Relaxed crystal structures

Sc2Hf3O3 (P63/mmc), relaxed in r2SCAN:
{"group": "P6_3/mmc", "cell": {"a": 3.181, "c": 25.706}, "sites": [["Sc", "4f", "1/3", "2/3", 0.0488], ["Hf", "4e", 0, 0, 0.153], ["Hf", "2c", "1/3", "2/3", 0.25], ["O", "2a", 0, 0, 0], ["O", "4f", "2/3", "1/3", 0.0972]]}

Sc2Hf3CO2 (P63/mmc), relaxed in r2SCAN:
{"group": "P6_3/mmc", "cell": {"a": 3.207, "c": 26.098}, "sites": [["Sc", "4f", "1/3", "2/3", 0.0483], ["Hf", "4e", 0, 0, 0.1554], ["Hf", "2c", "1/3", "2/3", 0.25], ["C", "2a", 0, 0, 0], ["O", "4f", "2/3", "1/3", 0.1017]]}

Sc3BO2 (P63/mmc), relaxed in r2SCAN:
{"group": "P6_3/mmc", "cell": {"a": 3.187, "c": 16.793}, "sites": [["Sc", "2a", 0, 0, 0], ["Sc", "4f", "1/3", "2/3", 0.1546], ["B", "2b", 0, 0, 0.25], ["O", "4f", "2/3", "1/3", 0.0745]]}

Sc3CO2 (P63/mmc), relaxed in r2SCAN:
{"group": "P6_3/mmc", "cell": {"a": 3.202, "c": 15.975}, "sites": [["Sc", "2a", 0, 0, 0], ["Sc", "4f", "1/3", "2/3", 0.1664], ["C", "2b", 0, 0, 0.25], ["O", "4f", "2/3", "1/3", 0.0767]]}

BeSc2CO2 (P63mc), relaxed in r2SCAN:
{"group": "P6_3mc", "cell": {"a": 3.211, "c": 14.218}, "sites": [["Be", "2b", "1/3", "2/3", 0], ["C", "2a", 0, 0, 0.0458], ["Sc", "2b", "2/3", "1/3", 0.1273], ["O", "2b", "1/3", "2/3", 0.2375], ["Sc", "2a", 0, 0, 0.3263], ["O", "2b", "2/3", "1/3", 0.3843]]}

Sc5O4N2 (Cmcm), relaxed in r2SCAN:
{"group": "Cmcm", "cell": {"a": 3.069, "b": 10.383, "c": 15.527}, "sites": [["Sc", "8f", 0, 0.6409, 0.0461], ["Sc", "8f", 0, 0.897, 0.1362], ["Sc", "4c", 0, 0.1526, 0.25], ["N", "8f", 0, 0.274, 0.0851], ["O", "4a", 0, 0, 0], ["O", "8f", 0, 0.5433, 0.1665], ["O", "4c", 0, 0.7944, 0.25]]}

Sc2HfCO2 (P63/mmc), relaxed in r2SCAN:
{"group": "P6_3/mmc", "cell": {"a": 3.172, "c": 16.227}, "sites": [["C", "2a", 0, 0, 0], ["Sc", "4f", "1/3", "2/3", 0.078], ["O", "4f", "2/3", "1/3", 0.1644], ["Hf", "2b", 0, 0, 0.25]]}

Sc2HfCO2 (P63/mmc), relaxed in LDA:
{"group": "P6_3/mmc", "cell": {"a": 3.127, "c": 15.853}, "sites": [["C", "2a", 0, 0, 0], ["Sc", "4f", "1/3", "2/3", 0.0788], ["O", "4f", "2/3", "1/3", 0.1662], ["Hf", "2b", 0, 0, 0.25]]}

Sc2TiCO2 (P63/mmc), relaxed in r2SCAN:
{"group": "P6_3/mmc", "cell": {"a": 3.109, "c": 15.881}, "sites": [["C", "2a", 0, 0, 0], ["Sc", "4f", "1/3", "2/3", 0.0808], ["O", "4f", "2/3", "1/3", 0.1691], ["Ti", "2b", 0, 0, 0.25]]}

Lu2HfCO2 (P63/mmc), relaxed in r2SCAN:
{"group": "P6_3/mmc", "cell": {"a": 3.29, "c": 16.659}, "sites": [["C", "2a", 0, 0, 0], ["Lu", "4f", "1/3", "2/3", 0.0801], ["O", "4f", "2/3", "1/3", 0.169], ["Hf", "2b", 0, 0, 0.25]]}

Sc2TaCO2 (P63/mmc), relaxed in r2SCAN:
{"group": "P6_3/mmc", "cell": {"a": 3.139, "c": 16.334}, "sites": [["C", "2a", 0, 0, 0], ["Sc", "4f", "1/3", "2/3", 0.0759], ["O", "4f", "2/3", "1/3", 0.1721], ["Ta", "2b", 0, 0, 0.25]]}

PtScO2 (R-3m), relaxed in r2SCAN:
{"group": "R-3m", "cell": {"a": 3.114, "c": 18.387}, "sites": [["Pt", "3a", 0, 0, 0], ["Sc", "3b", 0, 0, 0.5], ["O", "6c", 0, 0, 0.1096]]}
